Relaxed surfaces of Au7Pd8In3 (Amm2)

Miller indices refer to the conventional cell with roughly a = 3.8 Å, b = 4.1 Å, c = 37.2 Å. A slab's termination, or an adsorbate's site, needn't be the most stable one. Unless it was free, the lattice is the bulk crystal's, which may come from another functional.

A (119) slab (35 Au, 15 In and 40 Pd atoms), relaxed in r2SCAN+rVV10 with the first 18 atoms held:
90
Lattice="5.641 0 0 -2.3888 22.4685 0 0 0 23.6821" pbc="T T F"
In 4.774 1.124 11.823
Pd 0.435 3.644 11.84
Au 3.255 3.647 11.841
In 1.736 6.14 11.839
Pd 4.557 6.149 11.845
Au 0.217 8.645 11.845
Pd 3.038 8.644 11.844
Pd 1.519 11.132 11.838
Pd 0 13.598 11.817
Au 2.82 13.636 11.844
Au -1.519 16.136 11.846
Au -1.736 21.108 11.832
Pd 1.954 1.164 11.85
In 4.339 11.152 11.852
Au 1.302 16.149 11.855
Pd 2.603 18.646 11.855
Au -0.217 18.658 11.863
Pd 1.084 21.157 11.865
In 4.371 4.296 7.127
In 1.31 9.323 7.123
In 3.9 14.343 7.134
Au -1.925 19.332 7.149
Au 0.266 1.774 7.17
Au 2.81 6.798 7.186
Au -0.242 11.828 7.179
Pd 1.09 14.33 7.249
Pd -0.463 16.812 7.232
Au 2.357 16.844 7.159
Au 0.882 19.335 7.154
Au -0.611 21.819 7.184
Pd 3.099 1.851 7.265
Pd 1.546 4.293 7.286
Pd 0 6.825 7.286
Pd 4.144 9.304 7.287
Pd 2.587 11.844 7.288
Pd 2.213 21.804 7.256
Au 3.261 0.206 9.528
In 1.754 2.688 9.505
Pd 4.57 2.744 9.528
Au 0.216 5.219 9.538
Pd 3.045 5.23 9.529
Pd 1.529 7.735 9.528
In 4.339 7.728 9.526
Pd 0.014 10.241 9.53
Au 2.815 10.23 9.539
Pd 4.129 12.722 9.529
In 1.291 12.766 9.52
Au -0.233 15.235 9.524
Pd 2.606 15.196 9.492
Au -1.757 17.745 9.533
Au 1.075 17.733 9.527
Pd -0.431 20.225 9.526
Au 2.389 20.23 9.544
Pd 0.449 0.268 9.554
Au 0.658 2.066 14.144
Au 3.258 7.073 14.148
Pd 3.021 12.009 14.146
Au 1.312 19.511 14.144
In -0.208 21.985 14.145
Pd 3.459 2.055 14.156
Pd 1.945 4.564 14.157
In 4.774 4.555 14.157
Pd 0.427 7.057 14.156
Pd 4.54 9.547 14.17
In 1.714 9.584 14.186
Au 0.204 12.058 14.163
Au 1.515 14.536 14.172
Au -1.302 14.553 14.169
Pd 0.003 17.041 14.163
Au 2.833 17.063 14.17
Pd -1.529 19.568 14.188
Pd 2.594 22.042 14.152
Pd 0.889 0.449 16.382
Pd 4.978 2.994 16.407
Pd 3.471 5.458 16.398
Pd 1.925 7.996 16.406
Pd 0.361 10.421 16.445
Pd 1.55 17.956 16.438
Pd 0.002 20.447 16.429
Au 3.724 0.476 16.496
Au 0.665 5.493 16.501
Au 3.187 10.489 16.545
Au -1.137 12.953 16.524
Pd 3.016 15.43 16.452
Au 0.207 15.473 16.53
Au -1.263 17.916 16.482
In 2.826 20.413 16.531
In 2.163 2.963 16.557
In 4.738 7.97 16.569
Au 1.681 12.942 16.558

A (001) slab (7 Au, 3 In and 8 Pd atoms), relaxed in r2SCAN+rVV10 with the first 6 atoms held:
18
Lattice="3.8319 0 0 0 4.1397 0 0 0 30.8394" pbc="T T F"
In 1.916 0 13.318
Pd 0 2.07 13.367
Pd 0 0 15.411
Au 1.916 2.07 15.414
In 1.916 0 17.472
Pd 0 2.07 17.484
Au 0 0 7.194
Au 1.916 2.07 7.181
Pd 0 2.07 9.238
Au 1.916 0 9.267
Pd 0 0 11.331
Au 1.916 2.07 11.269
Au 1.916 2.07 19.546
Pd 0 0 19.553
In 1.916 0 21.624
Pd 0 2.07 21.609
Pd 0 0 23.548
Au 1.916 2.07 23.676

A (115) slab (28 Au, 12 In and 32 Pd atoms), relaxed in r2SCAN+rVV10 with the first 28 atoms held:
72
Lattice="5.641 0 0 -1.9539 19.8525 0 0 0 24.5607" pbc="T T F"
Au -1.084 15.872 10.379
Au 1.736 15.887 10.384
Au 0.652 4.725 10.668
Pd 3.473 4.722 10.667
Pd 0.435 13.398 10.945
Au 3.255 13.442 10.962
In 2.171 2.267 11.241
Pd 4.992 2.313 11.258
Pd 1.954 11.006 11.543
In -0.867 11.028 11.551
Au 1.736 19.707 11.831
Pd -1.084 19.762 11.851
Au 0.652 8.589 12.131
Pd 3.473 8.589 12.131
Pd 0.435 17.319 12.43
Au 3.255 17.333 12.435
In 2.171 6.152 12.712
Pd 4.992 6.163 12.716
Au -0.867 14.892 13.014
Au 1.954 14.876 13.008
Pd 0.87 3.726 13.297
Au 3.69 3.729 13.298
Au 0.652 12.446 13.591
Pd 3.473 12.402 13.575
Pd 2.389 1.317 13.888
In 5.209 1.272 13.871
Pd -0.649 10.01 14.173
In 2.171 10.032 14.181
Pd 0.077 19.18 7.32
Au 2.867 19.19 7.291
In 1.72 8.069 7.521
Pd 4.573 8.067 7.643
Au -1.282 16.799 7.703
Au 1.549 16.788 7.706
Au 3.218 5.661 8.029
Pd 0.405 5.706 8.136
Au 0.188 14.426 8.284
Pd 3.009 14.41 8.366
In 4.768 3.259 8.524
Pd 1.95 3.306 8.69
In 1.712 12.047 8.827
Pd -1.072 12.036 8.956
Au 0.645 0.892 9.128
Pd 3.485 0.952 9.166
Au 3.217 9.669 9.417
Pd 0.434 9.637 9.47
Au 0.249 18.329 9.846
Pd 3.08 18.308 9.844
Pd 1.99 7.167 10.122
In 4.783 7.163 10.133
Au -0.87 18.678 14.415
Pd 1.92 18.746 14.444
Pd 0.851 7.574 14.714
Au 3.696 7.588 14.706
Pd 3.521 16.228 15.095
Au 0.712 16.228 15.16
Pd 2.431 5.139 15.354
In -0.39 5.071 15.473
Au -0.655 13.843 15.695
Au 2.178 13.841 15.73
Pd 3.938 2.677 15.857
Au 1.142 2.733 15.965
Pd 0.849 11.412 16.18
Au 3.666 11.493 16.271
Pd 5.456 0.341 16.422
In 2.648 0.343 16.562
Pd 2.408 9.086 16.702
In -0.414 9.125 16.874
Pd -0.565 17.865 16.949
Au 2.278 17.784 16.968
Pd 4.017 6.734 17.225
Au 1.205 6.697 17.27

A (119) slab (28 Au, 12 In and 32 Pd atoms), relaxed in RPBE with the first 36 atoms held:
72
Lattice="5.782 0 0 -2.5095 23.0062 0 0 0 21.5252" pbc="T T F"
Au 0.275 1.803 5.901
In 4.487 4.4 5.868
Au 2.884 6.954 5.904
In 1.342 9.539 5.855
Au -0.248 12.089 5.909
In 3.984 14.661 5.871
Au 2.391 17.227 5.909
Au -2.006 19.774 5.91
Au 0.865 19.783 5.912
Au -0.672 22.331 5.93
Pd 3.185 1.899 6.01
Pd 1.588 4.39 6.022
Pd 0.003 6.984 6.022
Pd 4.244 9.509 6.025
Pd 2.652 12.111 6.036
Pd 1.107 14.646 6.011
Pd -0.5 17.184 5.99
Pd 2.229 22.308 6.003
Au 3.364 0.214 8.307
Pd 0.473 0.269 8.345
In 1.8 2.76 8.3
Pd 4.691 2.805 8.331
Au 0.236 5.348 8.322
Pd 3.127 5.344 8.32
Pd 1.564 7.912 8.327
In 4.455 7.901 8.32
Pd 0 10.47 8.328
Au 2.891 10.469 8.328
In 1.327 13.039 8.338
Pd 4.218 13.018 8.323
Pd 2.655 15.541 8.3
Au -0.236 15.586 8.331
Au 1.091 18.141 8.33
Au -1.8 18.151 8.337
Pd -0.473 20.702 8.334
Au 2.418 20.719 8.345
In 4.919 1.119 10.666
Pd 2.011 1.173 10.682
Pd 0.444 3.709 10.679
Au 3.356 3.736 10.668
In 1.783 6.284 10.682
Pd 4.666 6.29 10.683
Pd 3.113 8.838 10.68
Au 0.233 8.86 10.672
Pd 1.538 11.398 10.698
In 4.427 11.429 10.706
Pd -0.027 13.918 10.678
Au 2.871 13.969 10.698
Au -1.578 16.499 10.707
Au 1.32 16.514 10.705
Au -0.235 19.083 10.702
Pd 2.645 19.058 10.694
Au -1.805 21.587 10.668
Pd 1.057 21.645 10.725
Pd 3.597 2.087 12.951
Pd 1.998 4.694 12.973
Pd 0.45 7.213 12.974
Pd 4.645 9.813 12.977
Pd 3.035 12.287 13.019
Pd -0.035 17.413 13.024
Pd -1.541 20.015 13.012
Pd 2.636 22.559 12.995
Au 0.723 2.116 13.088
In 4.896 4.658 13.147
Au 3.355 7.249 13.104
Au 0.152 12.367 13.137
Au 1.495 14.883 13.113
Au 2.873 17.459 13.124
Au 1.36 19.955 13.067
In -0.247 22.525 13.123
In 1.744 9.778 13.15
Au -1.396 14.87 13.158

A (119) slab with H added as an adsorbate (28 Au, 1 H, 12 In and 32 Pd atoms), relaxed in RPBE with the first 36 atoms held:
73
Lattice="5.782 0 0 -2.5095 23.0062 0 0 0 21.5252" pbc="T T F"
Au 0.275 1.803 5.901
In 4.487 4.4 5.868
Au 2.884 6.954 5.904
In 1.342 9.539 5.855
Au -0.248 12.089 5.909
In 3.984 14.661 5.871
Au 2.391 17.227 5.909
Au -2.006 19.774 5.91
Au 0.865 19.783 5.912
Au -0.672 22.331 5.93
Pd 3.185 1.899 6.01
Pd 1.588 4.39 6.022
Pd 0.003 6.984 6.022
Pd 4.244 9.509 6.025
Pd 2.652 12.111 6.036
Pd 1.107 14.646 6.011
Pd -0.5 17.184 5.99
Pd 2.229 22.308 6.003
Au 3.364 0.214 8.307
Pd 0.473 0.269 8.345
In 1.8 2.76 8.3
Pd 4.691 2.805 8.331
Au 0.236 5.348 8.322
Pd 3.127 5.344 8.32
Pd 1.564 7.912 8.327
In 4.455 7.901 8.32
Pd 0 10.47 8.328
Au 2.891 10.469 8.328
In 1.327 13.039 8.338
Pd 4.218 13.018 8.323
Pd 2.655 15.541 8.3
Au -0.236 15.586 8.331
Au 1.091 18.141 8.33
Au -1.8 18.151 8.337
Pd -0.473 20.702 8.334
Au 2.418 20.719 8.345
In 4.916 1.116 10.664
Pd 2.009 1.189 10.691
Pd 0.467 3.71 10.679
Au 3.379 3.72 10.676
In 1.795 6.29 10.675
Pd 4.675 6.289 10.685
Pd 3.12 8.842 10.681
Au 0.24 8.868 10.671
Pd 1.547 11.404 10.702
In 4.434 11.441 10.707
Pd -0.021 13.926 10.681
Au 2.876 13.981 10.699
Au -1.572 16.512 10.711
Au 1.326 16.524 10.706
Au -0.231 19.093 10.701
Pd 2.651 19.068 10.692
Au -1.815 21.603 10.679
Pd 1.057 21.649 10.72
Pd 3.606 2.085 13.015
Pd 2.026 4.686 12.96
Pd 0.475 7.221 12.973
Pd 4.66 9.826 12.976
Pd 3.047 12.3 13.021
Pd -0.029 17.427 13.022
Pd -1.545 20.029 13.007
Au 0.734 2.138 13.147
In 4.92 4.676 13.148
Au 3.377 7.256 13.103
Au 0.168 12.38 13.141
Au 1.503 14.902 13.119
Au 2.88 17.472 13.125
Au 1.368 19.973 13.056
In -0.247 22.516 13.114
Pd 2.626 22.6 13.069
In 1.759 9.788 13.16
Au -1.388 14.883 13.157
H 4.948 1.204 13.91

A (119) slab with H added as an adsorbate (28 Au, 1 H, 12 In and 32 Pd atoms), relaxed in RPBE with the first 36 atoms held:
73
Lattice="5.782 0 0 -2.5095 23.0062 0 0 0 21.5252" pbc="T T F"
Au 0.735 2.119 5.914
In 4.912 4.656 5.856
Au 3.372 7.248 5.899
In 1.758 9.781 5.859
Au 0.172 12.369 5.88
Au -1.379 14.874 5.87
Au 1.512 14.888 5.908
Au 2.885 17.465 5.893
Au 1.366 19.964 5.939
In -0.232 22.524 5.892
Pd 3.611 2.086 6.036
Pd 2.016 4.694 6.019
Pd 0.47 7.207 6.019
Pd 4.66 9.813 6.016
Pd 3.056 12.285 5.997
Pd -0.024 17.419 5.985
Pd -1.536 20.022 5.987
Pd 2.647 22.566 6.011
In 4.928 1.136 8.345
Pd 2.037 1.181 8.314
Pd 0.473 3.721 8.325
Au 3.364 3.724 8.323
In 1.8 6.277 8.325
Pd 4.691 6.288 8.318
Au 0.236 8.846 8.317
Pd 3.127 8.846 8.317
Pd 1.564 11.394 8.322
In 4.455 11.416 8.307
Pd 0 13.917 8.345
Au 2.891 13.963 8.314
Au -1.564 16.517 8.315
Au 1.327 16.527 8.308
Au -0.236 19.095 8.3
Pd 2.655 19.078 8.311
Au -1.8 21.596 8.338
Pd 1.091 21.651 8.3
Au 3.359 0.209 10.697
Pd 0.477 0.27 10.664
In 1.821 2.743 10.697
Pd 4.705 2.788 10.686
Au 0.247 5.318 10.678
Pd 3.139 5.349 10.676
Pd 1.585 7.903 10.678
In 4.467 7.9 10.68
Pd 0.023 10.482 10.678
Au 2.892 10.462 10.669
Pd 4.244 13.022 10.681
In 1.333 13.064 10.678
Au -0.239 15.596 10.685
Pd 2.672 15.563 10.719
Au -1.822 18.166 10.685
Au 1.081 18.162 10.69
Pd -0.463 20.701 10.691
Au 2.425 20.706 10.672
Pd 1.606 4.359 13.032
Pd 0.02 6.969 12.969
Pd 4.258 9.509 12.971
Pd 2.664 12.112 12.96
Pd 1.111 14.654 13.005
Pd -0.508 17.186 13.026
Pd 2.219 22.331 12.991
Pd 3.175 1.894 13.057
In 4.493 4.407 13.135
Au 2.895 6.949 13.097
Au -0.237 12.092 13.103
Au 2.383 17.235 13.113
Au -2.013 19.774 13.116
Au 0.866 19.783 13.118
Au -0.672 22.302 13.078
Au 0.269 1.784 13.155
In 1.35 9.535 13.156
In 3.987 14.667 13.151
H 1.814 2.76 13.899

A (119) slab with H added as an adsorbate (28 Au, 1 H, 12 In and 32 Pd atoms), relaxed in RPBE with the first 36 atoms held:
73
Lattice="5.782 0 0 -2.5095 23.0062 0 0 0 21.5252" pbc="T T F"
Au 0.275 1.803 5.901
In 4.487 4.4 5.868
Au 2.884 6.954 5.904
In 1.342 9.539 5.855
Au -0.248 12.089 5.909
In 3.984 14.661 5.871
Au 2.391 17.227 5.909
Au -2.006 19.774 5.91
Au 0.865 19.783 5.912
Au -0.672 22.331 5.93
Pd 3.185 1.899 6.01
Pd 1.588 4.39 6.022
Pd 0.003 6.984 6.022
Pd 4.244 9.509 6.025
Pd 2.652 12.111 6.036
Pd 1.107 14.646 6.011
Pd -0.5 17.184 5.99
Pd 2.229 22.308 6.003
Au 3.364 0.214 8.307
Pd 0.473 0.269 8.345
In 1.8 2.76 8.3
Pd 4.691 2.805 8.331
Au 0.236 5.348 8.322
Pd 3.127 5.344 8.32
Pd 1.564 7.912 8.327
In 4.455 7.901 8.32
Pd 0 10.47 8.328
Au 2.891 10.469 8.328
In 1.327 13.039 8.338
Pd 4.218 13.018 8.323
Pd 2.655 15.541 8.3
Au -0.236 15.586 8.331
Au 1.091 18.141 8.33
Au -1.8 18.151 8.337
Pd -0.473 20.702 8.334
Au 2.418 20.719 8.345
In 4.925 1.123 10.662
Pd 2.018 1.176 10.683
Pd 0.452 3.715 10.678
Au 3.364 3.739 10.668
In 1.791 6.289 10.684
Pd 4.673 6.296 10.686
Pd 3.118 8.842 10.682
Au 0.24 8.864 10.673
Pd 1.547 11.405 10.701
In 4.438 11.432 10.707
Pd -0.021 13.928 10.684
Au 2.881 13.973 10.697
Au -1.571 16.507 10.712
Au 1.332 16.519 10.722
Au -0.23 19.09 10.702
Pd 2.645 19.062 10.699
Au -1.796 21.591 10.671
Pd 1.069 21.647 10.72
Pd 3.605 2.088 12.956
Pd 2.008 4.694 12.978
Pd 0.458 7.214 12.982
Pd 4.651 9.805 12.98
Pd 3.048 12.282 13.02
Pd -1.58 20.011 13.037
Pd 2.653 22.565 12.993
Au 0.73 2.12 13.092
Au 3.363 7.246 13.11
Au 0.172 12.35 13.142
Au 1.5 14.875 13.115
Pd -0.041 17.417 13.063
Au 1.329 19.988 13.065
In -0.236 22.537 13.125
In 4.907 4.657 13.151
In 1.753 9.774 13.161
Au -1.387 14.839 13.154
Au 2.821 17.435 13.161
H -1.373 18.372 13.763
